Relaxed structures from a DFT study of Cu on Ti's site in TiC (Fm-3m)

They can include metastable forms and reference structures, such as a clean host or a free molecule. Learned potentials proposed many of the starting structures, and made any amorphous part.

A periodic cell (C64CuTi63), relaxed in PBEsol:
128
Lattice="0 8.5862 8.5862 8.5862 0 8.5862 8.5862 8.5862 0" pbc="T T T"
Ti 2.136 0.001 2.138
C 2.139 2.143 2.141
Ti 4.29 2.148 2.146
C 4.291 4.295 2.146
Ti 6.437 4.295 2.146
C 6.443 6.446 2.141
Ti 8.584 6.449 2.138
C 8.584 8.588 2.153
Ti 4.291 0.002 4.293
Ti 2.144 2.148 4.292
C 4.291 2.148 4.293
Ti 6.438 2.148 4.293
C 2.145 4.295 4.293
Ti 4.291 4.295 4.293
C 6.437 4.295 4.293
Ti 8.584 4.295 4.293
C 4.291 6.441 4.293
Ti 6.437 6.441 4.292
C 8.584 6.441 4.293
Ti 10.731 6.441 4.292
C 6.437 8.588 4.294
Ti 8.584 8.588 4.29
C 10.731 8.588 4.293
C 8.584 10.734 4.293
Ti 6.445 0.002 6.447
Ti 4.292 2.148 6.439
C 6.443 2.143 6.444
Ti 8.584 2.14 6.447
Ti 2.144 4.295 6.439
C 4.291 4.295 6.439
Ti 6.437 4.294 6.439
C 8.584 4.296 6.439
Ti 10.731 4.294 6.439
C 2.139 6.446 6.444
Ti 4.29 6.441 6.439
C 6.436 6.44 6.438
Ti 8.584 6.438 6.436
C 10.732 6.44 6.438
Ti 12.878 6.441 6.439
C 4.292 8.588 6.439
Ti 6.434 8.588 6.436
C 8.584 8.588 6.434
Ti 10.734 8.588 6.436
C 12.876 8.588 6.439
C 6.436 10.736 6.438
Ti 8.584 10.738 6.436
C 10.732 10.735 6.438
C 8.584 12.88 6.439
Cu 8.584 0.002 8.586
Ti 6.446 2.14 8.586
Ti 10.723 2.14 8.586
C 8.584 2.155 8.586
Ti 4.291 4.295 8.586
C 6.437 4.296 8.586
Ti 8.584 4.292 8.586
C 10.731 4.296 8.586
Ti 12.877 4.295 8.586
Ti 2.136 6.449 8.586
C 4.292 6.441 8.586
Ti 6.434 6.438 8.586
C 8.584 6.436 8.586
Ti 10.734 6.438 8.586
C 12.876 6.441 8.586
Ti 15.032 6.449 8.586
C 2.151 8.588 8.586
Ti 4.288 8.588 8.586
C 6.433 8.588 8.586
Ti 8.584 8.588 8.586
C 10.735 8.588 8.586
Ti 12.88 8.588 8.586
C 15.017 8.588 8.586
C 4.292 10.734 8.586
Ti 6.434 10.738 8.586
C 8.584 10.739 8.586
Ti 10.734 10.738 8.586
C 12.876 10.734 8.586
C 6.437 12.88 8.586
Ti 8.584 12.883 8.586
C 10.731 12.88 8.586
C 8.584 15.02 8.586
Ti 8.584 2.14 10.724
Ti 6.437 4.294 10.732
C 8.584 4.296 10.732
Ti 10.731 4.294 10.732
Ti 4.29 6.441 10.732
C 6.436 6.44 10.734
Ti 8.584 6.438 10.736
C 10.732 6.44 10.734
Ti 12.878 6.441 10.732
C 4.292 8.588 10.732
Ti 6.434 8.588 10.736
C 8.584 8.588 10.737
Ti 10.734 8.588 10.736
C 12.876 8.588 10.732
Ti 15.032 8.588 10.724
C 6.436 10.735 10.734
Ti 8.584 10.738 10.736
C 10.732 10.735 10.734
Ti 12.878 10.734 10.732
C 15.029 10.729 10.727
C 8.584 12.88 10.732
Ti 10.731 12.882 10.732
C 12.877 12.881 10.733
C 10.725 15.032 10.727
Ti 8.584 4.295 12.879
Ti 6.437 6.441 12.88
C 8.584 6.441 12.878
Ti 10.731 6.441 12.88
C 6.437 8.588 12.878
Ti 8.584 8.588 12.882
C 10.731 8.588 12.878
Ti 12.877 8.588 12.879
C 8.584 10.734 12.878
Ti 10.731 10.734 12.88
C 12.877 10.735 12.879
Ti 15.024 10.734 12.878
C 10.731 12.881 12.879
Ti 12.877 12.881 12.879
C 15.023 12.881 12.879
C 12.877 15.027 12.879
Ti 8.584 6.449 15.034
C 8.584 8.588 15.019
Ti 10.723 8.588 15.034
C 10.726 10.729 15.03
Ti 12.876 10.734 15.025
C 12.877 12.881 15.025
Ti 15.024 12.882 15.025
C 15.029 15.032 15.03
